Relaxed surfaces of Nb14S5 (Pnma)

Miller indices refer to the conventional cell with roughly a = 18.5 Å, b = 3.4 Å, c = 19.8 Å. A slab's termination, or an adsorbate's site, needn't be the most stable one. Unless it was free, the lattice is the bulk crystal's, which may come from another functional.

A (100) slab (56 Nb and 20 S atoms), relaxed in r2SCAN:
76
Lattice="3.3897 0 0 0 19.852 0 0 0 35.1809" pbc="T T F"
S 2.542 1.79 7.571
Nb 0.847 3.811 7.795
Nb 2.542 5.972 8.363
Nb 0.847 8.165 9.13
Nb 0.847 0.875 9.272
S 0.847 18.072 9.608
Nb 2.542 3.057 9.885
Nb 2.542 10.197 10.287
Nb 0.847 5.122 10.544
S 0.847 14.723 10.475
Nb 2.542 16.567 10.719
S 2.542 0.655 11.146
Nb 2.542 7.189 11.223
Nb 0.847 12.135 11.54
Nb 0.847 18.785 11.989
Nb 0.847 2.272 12.07
Nb 0.847 9.029 12.346
S 0.847 6.362 12.869
Nb 0.847 15.406 12.925
Nb 2.542 4.457 12.962
S 2.542 13.438 13.022
Nb 2.542 10.786 13.517
Nb 2.542 1.003 13.892
Nb 2.542 17.551 13.862
Nb 2.542 7.493 14.374
Nb 0.847 12.618 14.727
S 0.847 19.159 14.741
Nb 0.847 3.3 15.228
S 2.542 5.166 15.339
Nb 2.542 14.716 15.418
Nb 0.847 9.547 15.536
Nb 0.847 16.824 16.047
S 2.542 1.753 16.288
Nb 2.542 19.16 16.679
Nb 0.847 6.379 16.79
S 2.542 8.32 16.898
Nb 2.542 11.544 16.942
Nb 2.542 4.012 17.608
Nb 0.847 13.938 17.573
Nb 0.847 1.618 18.239
S 0.847 18.246 18.283
Nb 2.542 16.305 18.391
Nb 0.847 9.234 18.502
S 0.847 11.679 18.893
Nb 2.542 6.898 19.134
Nb 2.542 19.473 19.645
Nb 0.847 4.79 19.763
S 0.847 15.092 19.842
Nb 2.542 13.226 19.953
S 2.542 9.233 20.44
Nb 2.542 2.693 20.454
Nb 0.847 17.419 20.807
Nb 0.847 7.625 21.319
Nb 0.847 10.929 21.289
Nb 0.847 0.86 21.664
S 0.847 3.512 22.159
Nb 0.847 14.383 22.219
Nb 2.542 5.48 22.256
S 2.542 16.288 22.312
Nb 2.542 18.954 22.835
Nb 2.542 12.198 23.11
Nb 2.542 8.859 23.192
Nb 2.542 2.209 23.641
S 0.847 10.581 24.035
Nb 0.847 17.115 23.958
Nb 0.847 6.641 24.462
Nb 2.542 15.048 24.637
S 2.542 4.797 24.706
Nb 0.847 0.271 24.894
Nb 0.847 12.983 25.296
S 2.542 8.146 25.573
Nb 2.542 10.801 25.909
Nb 2.542 18.091 26.051
Nb 0.847 15.898 26.818
Nb 2.542 13.737 27.386
S 0.847 11.716 27.61

A (101) slab (56 Nb and 20 S atoms), relaxed in r2SCAN with the first 36 atoms held:
76
Lattice="3.3897 0 0 0 27.1905 0 0 0 29.5383" pbc="T T F"
Nb 2.542 10.79 11.708
Nb 2.542 15.548 11.702
Nb 0.847 25 11.947
Nb 2.542 3.015 12.087
Nb 2.542 22.802 12.252
Nb 0.847 20.68 12.55
Nb 0.847 13.276 12.714
Nb 2.542 18.482 12.855
Nb 0.847 0.744 13.1
Nb 0.847 5.501 13.094
Nb 2.542 7.927 13.45
Nb 0.847 16.452 13.782
S 0.847 3.147 13.991
Nb 0.847 10.195 14.007
S 2.542 11.981 14.176
Nb 2.542 25.685 14.275
S 0.847 18.985 14.616
Nb 0.847 23.208 14.552
Nb 2.542 14.527 14.814
S 2.542 5.753 15.005
Nb 2.542 20.875 14.994
Nb 2.542 1.807 15.31
Nb 0.847 7.477 15.623
S 0.847 27.123 15.565
Nb 0.847 12.439 15.982
Nb 2.542 17.676 16.003
Nb 0.847 4.282 16.219
S 2.542 23.259 16.345
Nb 2.542 9.755 16.46
Nb 0.847 15.519 16.922
Nb 0.847 25.03 16.921
S 2.542 19.824 17.284
S 2.542 13.76 17.412
Nb 0.847 21.715 17.541
Nb 2.542 6.418 17.587
Nb 0.847 1.011 17.81
S 0.847 2.639 7.377
Nb 2.542 0.784 7.95
Nb 0.847 6.378 8.705
Nb 2.542 3.888 8.842
Nb 0.847 26.027 8.921
Nb 2.542 8.598 9.11
S 2.542 16.54 9.19
S 0.847 10.405 9.721
Nb 0.847 14.748 9.828
Nb 0.847 1.807 9.937
Nb 0.847 22.405 10.044
S 2.542 24.425 10.052
Nb 2.542 20.219 10.201
S 0.847 4.312 10.642
Nb 0.847 17.9 10.589
S 2.542 13.093 10.698
Nb 2.542 6.092 10.885
Nb 2.542 27.037 11.017
Nb 0.847 8.366 11.312
S 0.847 10.98 17.968
Nb 2.542 3.204 18.355
S 2.542 26.342 18.376
Nb 0.847 18.374 18.5
Nb 0.847 8.449 18.654
Nb 2.542 23.656 18.893
Nb 0.847 13.192 19.057
Nb 2.542 15.846 19.078
Nb 0.847 5.276 19.465
Nb 2.542 10.494 19.707
Nb 2.542 20.501 19.738
Nb 0.847 25.571 20.132
Nb 2.542 0.894 20.241
S 0.847 2.657 20.287
S 2.542 17.985 20.309
Nb 2.542 7.363 20.739
Nb 0.847 22.46 20.785
S 0.847 9.232 21.2
Nb 2.542 4.202 21.317
Nb 2.542 24.241 21.841
S 0.847 5.898 22.103

A (001) slab (56 Nb and 20 S atoms), relaxed in r2SCAN with the first 44 atoms held:
76
Lattice="3.3897 0 0 0 18.5802 0 0 0 34.8334" pbc="T T F"
Nb 0.847 3.735 11.798
S 0.847 18.314 11.793
Nb 2.542 13.838 12.311
Nb 2.542 9.143 12.763
S 2.542 2.255 13.003
Nb 0.847 15.974 13.072
Nb 0.847 6.684 13.388
S 2.542 11.545 13.456
Nb 2.542 18.433 13.696
Nb 2.542 4.547 14.149
S 0.847 9.024 14.666
Nb 0.847 13.025 14.661
Nb 0.847 2.208 14.883
Nb 2.542 15.412 15.183
Nb 2.542 7.394 15.503
Nb 2.542 10.591 15.788
Nb 0.847 17.63 15.899
S 2.542 3.302 16.425
Nb 0.847 5.227 16.594
S 2.542 13.207 16.606
Nb 2.542 0.926 17.172
Nb 0.847 8.674 17.316
Nb 0.847 14.838 17.506
S 2.542 16.785 17.517
Nb 0.847 11.863 17.794
Nb 2.542 6.717 18.591
S 0.847 1.795 18.868
Nb 2.542 3.742 18.88
Nb 2.542 9.906 19.069
Nb 0.847 17.654 19.214
S 0.847 5.373 19.78
Nb 2.542 13.353 19.792
S 0.847 15.278 19.96
Nb 2.542 0.95 20.486
Nb 0.847 7.989 20.597
Nb 0.847 11.186 20.882
Nb 0.847 3.168 21.203
Nb 2.542 16.372 21.502
Nb 2.542 5.555 21.724
S 2.542 9.556 21.719
Nb 0.847 14.033 22.237
Nb 0.847 0.148 22.689
S 0.847 7.035 22.929
Nb 2.542 11.896 22.998
Nb 2.542 0.5 7.471
Nb 2.542 15.949 8.158
Nb 0.847 2.38 8.705
S 2.542 7.568 8.767
Nb 0.847 17.869 9.124
Nb 0.847 5.627 9.171
Nb 2.542 10.088 9.585
S 2.542 3.908 9.754
S 2.542 12.55 9.884
Nb 0.847 14.487 10.026
Nb 2.542 1.311 10.636
Nb 0.847 8.298 10.563
Nb 2.542 16.673 10.974
Nb 2.542 6.124 11.269
Nb 0.847 11.46 11.538
Nb 2.542 2.548 23.351
S 0.847 16.342 23.37
Nb 0.847 9.438 23.594
Nb 0.847 4.746 24.058
Nb 2.542 14.898 24.58
S 2.542 0.255 24.714
Nb 2.542 7.166 24.843
Nb 0.847 12.504 25.118
Nb 0.847 1.959 25.502
Nb 0.847 17.254 25.571
Nb 2.542 10.326 25.795
Nb 2.542 4.204 26.137
S 0.847 6.075 26.509
S 0.847 14.937 26.57
Nb 0.847 8.543 26.779
Nb 2.542 13.075 27.1
S 0.847 11.147 27.557

A (201) slab (112 Nb and 40 S atoms), relaxed in r2SCAN with the first 76 atoms held:
152
Lattice="3.3897 0 0 0 43.8363 0 0 0 31.5129" pbc="T T F"
Nb 2.542 5.751 12.129
Nb 2.542 18.944 12.18
Nb 0.847 3.533 12.382
Nb 0.847 7.935 12.52
Nb 0.847 25.166 12.516
Nb 0.847 16.597 12.644
Nb 0.847 21.644 12.555
Nb 2.542 33.389 12.595
Nb 2.542 1.384 12.768
Nb 0.847 28.428 12.818
Nb 2.542 10.046 12.893
Nb 2.542 36.651 12.896
Nb 2.542 40.173 12.857
Nb 2.542 14.447 13.03
Nb 0.847 42.873 13.233
Nb 0.847 12.23 13.283
S 0.847 5.684 13.96
S 0.847 18.821 14.038
Nb 2.542 30.376 13.978
S 0.847 32.281 14.046
Nb 2.542 23.551 14.056
Nb 0.847 34.977 14.299
Nb 2.542 26.773 14.478
Nb 0.847 38.246 14.509
S 0.847 40.836 14.672
Nb 2.542 20.466 14.752
Nb 2.542 4.01 14.874
Nb 2.542 7.364 14.904
Nb 2.542 17.137 15.027
S 2.542 43.687 15.001
Nb 0.847 1.675 15.08
Nb 0.847 9.72 15.206
S 0.847 24.999 15.178
Nb 0.847 14.663 15.288
Nb 2.542 12.161 15.709
Nb 2.542 33.117 15.804
Nb 0.847 22.451 15.984
Nb 0.847 28.846 16.109
Nb 2.542 36.462 16.241
Nb 2.542 39.903 16.317
S 2.542 30.707 16.446
Nb 0.847 42.519 16.507
S 2.542 5.656 16.756
Nb 0.847 19.189 16.754
S 2.542 9.213 16.926
S 0.847 16.672 16.879
S 2.542 27.164 16.948
S 0.847 34.623 16.9
Nb 2.542 24.647 17.073
S 0.847 38.18 17.071
Nb 2.542 1.317 17.319
S 0.847 13.129 17.38
Nb 0.847 3.934 17.51
Nb 0.847 7.375 17.586
Nb 2.542 14.99 17.718
Nb 2.542 21.385 17.843
Nb 0.847 10.719 18.022
Nb 0.847 31.676 18.118
Nb 2.542 29.173 18.539
S 2.542 18.837 18.649
Nb 2.542 34.117 18.621
Nb 2.542 42.162 18.746
S 0.847 0.149 18.825
Nb 0.847 26.7 18.799
Nb 0.847 36.472 18.923
Nb 0.847 39.826 18.953
Nb 0.847 23.37 19.075
S 2.542 3.001 19.155
Nb 2.542 5.59 19.318
Nb 0.847 17.063 19.348
Nb 2.542 8.859 19.527
S 2.542 11.555 19.781
Nb 0.847 13.46 19.849
Nb 0.847 20.286 19.77
S 2.542 25.016 19.788
S 2.542 38.153 19.867
Nb 0.847 40.521 7.693
Nb 2.542 7.284 7.753
S 2.542 4.821 7.899
Nb 0.847 2.952 8.126
Nb 2.542 10.655 8.154
Nb 2.542 14.411 8.156
Nb 0.847 16.598 8.238
S 2.542 23.659 8.22
S 2.542 1.072 8.326
S 0.847 8.901 8.291
S 0.847 12.511 8.39
S 2.542 27.169 8.437
S 0.847 34.566 8.409
Nb 0.847 37.231 8.577
Nb 2.542 42.43 8.74
S 0.847 31.145 8.932
Nb 2.542 19.244 9.008
Nb 0.847 21.972 9.241
Nb 0.847 25.304 9.236
Nb 2.542 32.954 9.356
Nb 2.542 39.322 9.405
Nb 0.847 5.782 9.673
Nb 0.847 28.579 9.707
Nb 2.542 3.261 10.157
Nb 2.542 8.201 10.18
Nb 0.847 0.747 10.303
S 2.542 36.732 10.272
Nb 0.847 10.64 10.412
Nb 2.542 16.4 10.409
S 0.847 18.218 10.41
Nb 0.847 14.041 10.494
Nb 0.847 41.296 10.645
S 2.542 20.971 10.749
Nb 2.542 23.589 10.87
Nb 0.847 34.951 10.906
Nb 2.542 26.845 11.086
S 2.542 29.547 11.347
S 2.542 12.319 11.431
Nb 0.847 31.477 11.404
Nb 0.847 38.243 11.368
S 2.542 42.987 11.369
Nb 2.542 31.649 20.564
Nb 2.542 1.049 20.721
Nb 0.847 29.412 20.777
Nb 0.847 3.704 20.937
Nb 0.847 7.118 20.965
Nb 0.847 33.838 20.961
Nb 2.542 15.342 21.113
Nb 0.847 42.456 21.102
Nb 0.847 10.43 21.213
Nb 2.542 22.167 21.24
Nb 2.542 27.195 21.203
Nb 2.542 18.613 21.297
Nb 2.542 35.952 21.32
Nb 2.542 40.293 21.396
Nb 0.847 24.787 21.687
Nb 0.847 38.112 21.666
Nb 2.542 12.609 22.163
Nb 2.542 5.403 22.551
Nb 0.847 16.929 22.582
S 0.847 31.658 22.563
Nb 2.542 8.63 22.671
Nb 0.847 20.247 22.751
S 0.847 0.661 22.878
Nb 2.542 2.546 22.884
S 0.847 14.374 22.855
S 0.847 22.673 23.048
Nb 2.542 29.761 23.057
Nb 2.542 33.576 23.195
Nb 2.542 42.627 23.323
S 2.542 25.694 23.398
Nb 0.847 27.575 23.378
S 0.847 6.993 23.617
Nb 0.847 35.779 23.677
Nb 0.847 40.401 23.731
Nb 2.542 38.076 23.955

A (103) slab (112 Nb and 40 S atoms), relaxed in r2SCAN:
152
Lattice="3.3897 0 0 0 59.1703 0 0 0 28.4639" pbc="T T F"
S 2.542 48.198 7.646
Nb 0.847 50.077 7.731
Nb 2.542 7.3 7.894
Nb 0.847 16.281 7.926
S 2.542 4.394 7.977
S 2.542 52.015 8.019
Nb 2.542 18.589 8.055
S 2.542 14.433 8.183
S 0.847 20.524 8.204
S 0.847 11.476 8.7
Nb 0.847 22.968 8.825
Nb 0.847 2.681 8.944
S 0.847 25.697 8.908
Nb 0.847 8.994 9.054
Nb 0.847 5.848 9.308
Nb 0.847 37.564 9.442
Nb 0.847 47.381 9.513
Nb 2.542 35 9.565
S 2.542 45.495 9.738
Nb 2.542 54.142 9.666
Nb 2.542 49.824 9.787
Nb 0.847 13.633 9.941
Nb 2.542 27.41 9.889
Nb 0.847 32.891 9.936
Nb 0.847 52.092 9.946
Nb 2.542 16.178 10.119
Nb 2.542 21.16 10.062
Nb 2.542 0.81 10.162
Nb 0.847 18.497 10.162
Nb 2.542 24.393 10.324
Nb 2.542 43.004 10.322
Nb 2.542 39.539 10.365
Nb 2.542 11.065 10.493
Nb 2.542 30.595 10.601
Nb 2.542 4.06 10.673
S 2.542 56.402 10.738
S 0.847 28.841 11.001
Nb 2.542 7.623 11.07
S 2.542 37.11 11.155
S 0.847 9.498 11.569
Nb 0.847 44.817 11.581
Nb 0.847 58.109 11.609
Nb 0.847 26.203 11.682
Nb 0.847 41.428 11.71
Nb 0.847 35.45 11.764
Nb 2.542 47.298 11.81
Nb 0.847 54.759 11.819
S 0.847 20.305 11.872
Nb 0.847 2.347 11.972
Nb 0.847 49.581 11.96
Nb 0.847 22.794 12.087
Nb 2.542 33.202 12.159
Nb 2.542 13.74 12.311
Nb 0.847 16.054 12.331
Nb 2.542 52.158 12.304
Nb 0.847 5.548 12.465
Nb 0.847 38.395 12.508
Nb 2.542 18.447 12.668
Nb 0.847 30.847 12.834
Nb 2.542 28.247 12.917
Nb 0.847 11.535 13.02
S 2.542 40.164 13.111
Nb 2.542 0.643 13.296
Nb 2.542 24.945 13.478
Nb 2.542 42.844 13.51
S 2.542 45.356 13.497
Nb 2.542 56.697 13.47
Nb 0.847 8.274 13.744
S 2.542 54.208 13.773
S 2.542 22.24 13.864
S 2.542 6.438 14.04
S 0.847 51.384 13.982
Nb 2.542 3.766 14.071
S 0.847 14.015 14.117
Nb 2.542 36.201 14.107
Nb 2.542 49.568 14.151
S 2.542 10.149 14.347
Nb 0.847 33.766 14.312
S 0.847 17.725 14.424
Nb 0.847 20.398 14.393
Nb 0.847 47.133 14.356
S 2.542 31.95 14.482
S 0.847 1.924 14.6
Nb 2.542 15.89 14.72
S 0.847 29.127 14.691
Nb 0.847 26.637 14.994
S 0.847 37.978 14.967
Nb 0.847 40.49 14.954
Nb 0.847 58.389 14.985
Nb 0.847 23.521 15.167
Nb 2.542 12.629 15.444
S 0.847 43.17 15.353
Nb 0.847 55.087 15.547
Nb 2.542 52.487 15.63
Nb 0.847 5.717 15.796
Nb 2.542 18.616 15.999
Nb 2.542 44.939 15.956
Nb 2.542 8.109 16.133
Nb 0.847 10.424 16.153
Nb 0.847 31.176 16.16
Nb 0.847 50.132 16.305
Nb 2.542 1.37 16.377
Nb 2.542 21.817 16.491
Nb 2.542 33.754 16.504
S 2.542 3.858 16.592
Nb 2.542 28.575 16.645
Nb 0.847 36.036 16.654
Nb 2.542 47.884 16.699
Nb 2.542 41.906 16.754
Nb 2.542 57.131 16.782
S 2.542 14.666 16.895
Nb 2.542 25.225 16.855
Nb 2.542 38.517 16.882
S 0.847 46.224 17.309
Nb 0.847 16.541 17.394
S 2.542 54.493 17.463
S 0.847 26.932 17.726
Nb 0.847 20.103 17.791
Nb 0.847 52.739 17.863
Nb 0.847 13.099 17.971
Nb 0.847 40.33 18.142
Nb 0.847 43.795 18.099
Nb 0.847 58.941 18.139
Nb 2.542 5.667 18.302
Nb 0.847 7.985 18.345
Nb 0.847 23.353 18.302
Nb 0.847 3.004 18.402
Nb 2.542 10.531 18.523
Nb 2.542 31.242 18.518
Nb 2.542 50.444 18.528
Nb 0.847 55.924 18.575
Nb 0.847 33.51 18.676
S 0.847 37.839 18.726
Nb 0.847 29.192 18.798
Nb 0.847 48.334 18.898
Nb 2.542 35.953 18.951
Nb 2.542 45.77 19.022
Nb 2.542 18.316 19.156
Nb 2.542 15.17 19.41
Nb 2.542 21.483 19.52
Nb 2.542 1.196 19.639
S 2.542 57.637 19.556
S 2.542 12.688 19.764
S 2.542 3.64 20.26
S 0.847 9.731 20.281
Nb 0.847 5.575 20.409
S 0.847 31.319 20.445
Nb 2.542 7.883 20.538
S 0.847 19.77 20.487
Nb 0.847 16.864 20.57
Nb 2.542 33.257 20.733
S 0.847 35.136 20.818
